Relaxed crystal structures

TaNb2Al (P42/mmc), relaxed in r2SCAN:
{"group": "P4_2/mmc", "cell": {"a": 5.131, "c": 5.291}, "sites": [["Ta", "2e", 0, 0, 0.25], ["Nb", "4k", 0.2412, 0.5, 0.5], ["Al", "2c", 0, 0.5, 0]]}

TaNb2Sn (P42/mmc), relaxed in r2SCAN:
{"group": "P4_2/mmc", "cell": {"a": 5.257, "c": 5.386}, "sites": [["Ta", "2e", 0, 0, 0.25], ["Nb", "4k", 0.2416, 0.5, 0.5], ["Sn", "2c", 0, 0.5, 0]]}

TaNbMoB6 (P-6m2), relaxed in r2SCAN:
{"group": "P-6m2", "cell": {"a": 5.306, "c": 3.34}, "sites": [["Ta", "1a", 0, 0, 0], ["Nb", "1c", "1/3", "2/3", 0], ["Mo", "1e", "2/3", "1/3", 0], ["B", "6m", 0.3343, 0.0016, 0.5]]}

TaNb5Ga2 (P-4m2), relaxed in r2SCAN:
{"group": "P-4m2", "cell": {"a": 5.136, "c": 5.213}, "sites": [["Ta", "1a", 0, 0, 0], ["Nb", "1d", 0, 0, 0.5], ["Nb", "4k", 0.2465, 0.5, 0.2482], ["Ga", "2g", 0, 0.5, 0.7487]]}

TaNb5Ga2 (P-4m2), relaxed in PBEsol:
{"group": "P-4m2", "cell": {"a": 5.1, "c": 5.167}, "sites": [["Ta", "1a", 0, 0, 0], ["Nb", "1d", 0, 0, 0.5], ["Nb", "4k", 0.2467, 0.5, 0.2483], ["Ga", "2g", 0, 0.5, 0.7487]]}

TaNb5AlSn (Pmm2), relaxed in r2SCAN:
{"group": "Pmm2", "cell": {"a": 5.192, "b": 5.231, "c": 5.315}, "sites": [["Ta", "1a", 0, 0, 0], ["Nb", "1a", 0, 0, 0.4905], ["Nb", "2f", 0.2509, 0.5, 0.2429], ["Nb", "2h", 0.5, 0.2358, 0.7463], ["Sn", "1b", 0, 0.5, 0.7431], ["Al", "1c", 0.5, 0, 0.2454]]}

TaMo3Tc4 (Im-3m), relaxed in PBEsol:
{"group": "Im-3m", "cell": {"a": 6.209}, "sites": [["Ta", "2a", 0, 0, 0], ["Mo", "6b", 0, 0.5, 0.5], ["Tc", "8c", 0.25, 0.25, 0.25]]}

TaNb5Sn2 (P-4m2), relaxed in r2SCAN:
{"group": "P-4m2", "cell": {"a": 5.267, "c": 5.373}, "sites": [["Ta", "1a", 0, 0, 0], ["Nb", "1d", 0, 0, 0.5], ["Nb", "4k", 0.2426, 0.5, 0.2484], ["Sn", "2g", 0, 0.5, 0.7487]]}

TaNb6Al (Pm-3), relaxed in r2SCAN:
{"group": "Pm-3", "cell": {"a": 5.231}, "sites": [["Al", "1a", 0, 0, 0], ["Ta", "1b", 0.5, 0.5, 0.5], ["Nb", "6f", 0.2522, 0, 0.5]]}

TiTaNb4Sn2 (P-4m2), relaxed in r2SCAN:
{"group": "P-4m2", "cell": {"a": 5.248, "c": 5.382}, "sites": [["Ta", "1a", 0, 0, 0], ["Ti", "1d", 0, 0, 0.5], ["Nb", "4k", 0.2418, 0.5, 0.2378], ["Sn", "2g", 0, 0.5, 0.7391]]}

ZrTaNb4Sn2 (P-4m2), relaxed in r2SCAN:
{"group": "P-4m2", "cell": {"a": 5.317, "c": 5.437}, "sites": [["Ta", "1a", 0, 0, 0], ["Zr", "1d", 0, 0, 0.5], ["Nb", "4k", 0.244, 0.5, 0.2419], ["Sn", "2g", 0, 0.5, 0.7482]]}

TaNb5InSn (Pmm2), relaxed in r2SCAN:
{"group": "Pmm2", "cell": {"a": 5.279, "b": 5.256, "c": 5.382}, "sites": [["Ta", "1a", 0, 0, 0], ["Nb", "1a", 0, 0, 0.4999], ["Nb", "2f", 0.24, 0.5, 0.2476], ["Nb", "2h", 0.5, 0.2455, 0.7522], ["Sn", "1b", 0, 0.5, 0.748], ["In", "1c", 0.5, 0, 0.252]]}

TaNb5Sn2 (P42/mcm), relaxed in r2SCAN:
{"group": "P4_2/mcm", "cell": {"a": 7.448, "c": 5.374}, "sites": [["Ta", "2b", 0, 0, 0.25], ["Nb", "2d", 0.5, 0.5, 0.25], ["Nb", "8n", 0.1275, 0.3699, 0], ["Sn", "4j", 0.2505, 0.2505, 0.5]]}

TaNb5Sn2 (P4/mmm), relaxed in r2SCAN:
{"group": "P4/mmm", "cell": {"a": 4.957, "c": 6.127}, "sites": [["Sn", "1a", 0, 0, 0], ["Sn", "1c", 0.5, 0.5, 0], ["Nb", "4i", 0, 0.5, 0.2594], ["Ta", "1b", 0, 0, 0.5], ["Nb", "1d", 0.5, 0.5, 0.5]]}
